Relaxed structures: InOCl on CdI2

In the stack, the two sheets are strained by up to about 3% to share a cell.

The stack (Cd12Cl26I24In26O26), relaxed in r2SCAN+rVV10:
114
Lattice="12.7537 0 0 -0.0085 14.7132 0 0 0 26.6242" pbc="T T F"
I -0.001 2.452 7
I 4.25 2.453 7
I 8.502 2.453 7
I 2.122 6.13 6.999
I 6.374 6.131 7
I 10.624 6.13 6.999
I -0.007 9.809 6.998
I 4.245 9.809 6.998
I 8.497 9.809 6.999
I 2.117 13.488 6.998
I 6.37 13.488 6.999
I 10.62 13.488 6.999
Cd 0 0.001 8.726
Cd 4.251 0.001 8.727
Cd 8.502 0 8.728
Cd 2.123 3.679 8.728
Cd 6.375 3.678 8.728
Cd 10.627 3.679 8.729
Cd -0.004 7.357 8.725
Cd 4.247 7.357 8.726
Cd 8.498 7.356 8.728
Cd 2.118 11.035 8.725
Cd 6.37 11.034 8.726
Cd 10.622 11.035 8.727
I 2.114 8.581 10.438
I 6.37 8.59 10.448
I -0.005 12.253 10.444
I 4.25 12.263 10.437
I 2.129 1.222 10.454
I 6.381 1.229 10.459
I 10.63 1.223 10.463
I 4.245 4.907 10.457
I 8.498 4.906 10.464
I 12.747 4.902 10.46
I 10.619 8.579 10.455
I 8.498 12.263 10.454
Cl 4.72 0.733 14.009
Cl 0.794 1.871 14.012
Cl 9.628 3 14.007
Cl 5.707 4.128 14.01
Cl 1.781 5.265 14.009
Cl 10.608 6.395 14.006
Cl 6.684 7.519 14.017
Cl 2.765 8.659 14.026
Cl 11.591 9.795 14.011
Cl 7.659 10.917 14.009
Cl 3.731 12.051 14.026
Cl 12.565 13.195 14.019
Cl 8.64 14.318 14.007
In 0.311 0.171 15.819
In 9.14 1.302 15.816
In 5.214 2.433 15.817
In 1.289 3.566 15.817
In 10.118 4.697 15.814
In 6.194 5.828 15.818
In 2.269 6.96 15.819
In 11.097 8.092 15.817
In 7.172 9.224 15.818
In 3.248 10.356 15.824
In 12.076 11.489 15.819
In 8.151 12.619 15.817
In 4.226 13.753 15.821
O 11.101 0.736 16.444
O 7.176 1.869 16.443
O 3.251 2.998 16.443
O 12.079 4.131 16.442
O 8.157 5.263 16.444
O 4.231 6.394 16.443
O 0.306 7.526 16.442
O 9.135 8.659 16.443
O 5.211 9.79 16.445
O 1.284 10.922 16.443
O 10.113 12.054 16.443
O 6.189 13.187 16.443
O 2.264 14.317 16.444
O 4.726 0.736 17.195
O 0.8 1.868 17.194
O 9.629 2.998 17.193
O 5.703 4.131 17.193
O 1.779 5.264 17.194
O 10.607 6.395 17.192
O 6.683 7.526 17.195
O 2.757 8.658 17.197
O 11.586 9.79 17.194
O 7.662 10.922 17.193
O 3.737 12.054 17.196
O 12.565 13.186 17.195
O 8.641 14.317 17.193
In 6.688 0.17 17.819
In 2.763 1.301 17.819
In 11.592 2.433 17.819
In 7.667 3.566 17.819
In 3.742 4.697 17.82
In 12.57 5.829 17.819
In 8.645 6.961 17.819
In 4.719 8.092 17.819
In 0.794 9.224 17.819
In 9.624 10.356 17.82
In 5.698 11.487 17.82
In 1.774 12.619 17.819
In 10.603 13.752 17.82
Cl 11.1 0.736 19.624
Cl 7.177 1.868 19.623
Cl 3.251 3 19.623
Cl 12.08 4.131 19.624
Cl 8.155 5.263 19.624
Cl 4.231 6.396 19.624
Cl 0.306 7.526 19.623
Cl 9.135 8.659 19.623
Cl 5.21 9.79 19.624
Cl 1.284 10.922 19.623
Cl 10.114 12.055 19.625
Cl 6.188 13.187 19.623
Cl 2.264 14.318 19.623
